Relaxed surfaces of Al2SiCdP4 (I-4)

Miller indices refer to the conventional cell with roughly a = 5.5 Å, c = 10.7 Å. A slab's termination, or an adsorbate's site, needn't be the most stable one. Unless it was free, the lattice is the bulk crystal's, which may come from another functional.

A (102) slab (12 Al, 6 Cd, 24 P and 6 Si atoms), relaxed in r2SCAN+rVV10 with the first 16 atoms held:
48
Lattice="5.4821 0 0 0 15.5594 0 0 0 24.3334" pbc="T T F"
P 1.242 7.717 11.106
P 1.352 11.836 11.127
P 1.499 15.523 11.08
Al 2.741 1.958 11.155
Al 2.741 5.848 11.155
Cd 2.741 9.738 11.155
Si 2.741 13.628 11.155
P 1.389 3.876 11.309
P 4.24 5.811 13.025
Cd 0 0.027 13.1
P 4.093 2.125 13.072
Si 0 3.917 13.1
Al 0 7.806 13.1
Al 0 11.696 13.1
P 3.983 13.565 13.05
P 4.13 9.724 13.254
P 1.546 3.833 6.893
P 1.202 11.544 7.041
P 1.107 0.294 7.095
P 1.15 7.728 7.273
Cd 2.366 13.689 7.555
Si 2.32 1.977 7.741
Al 2.417 5.825 7.693
Al 2.36 9.714 7.762
Cd 0.099 3.893 9.074
P 4.266 9.683 9.128
Al 0.095 11.68 9.089
P 4.021 1.905 9.178
P 4.13 5.958 9.218
Si 5.473 7.784 9.199
Al 5.479 15.54 9.181
P 4.144 13.582 9.341
Al 2.735 2.021 15.046
P 1.293 3.892 14.956
P 1.392 7.926 15.009
P 1.493 11.645 14.994
Si 2.753 9.753 15.098
Al 2.778 13.613 15.105
P 1.451 0.027 15.197
Cd 2.893 5.881 15.249
Si 5.106 0.096 16.396
Al 5.146 3.965 16.594
Al 5.09 7.791 16.582
Cd 5.133 11.628 16.688
P 4.05 1.936 17.039
P 3.706 9.604 17.106
P 4.052 13.893 17.079
P 4.231 5.845 17.469
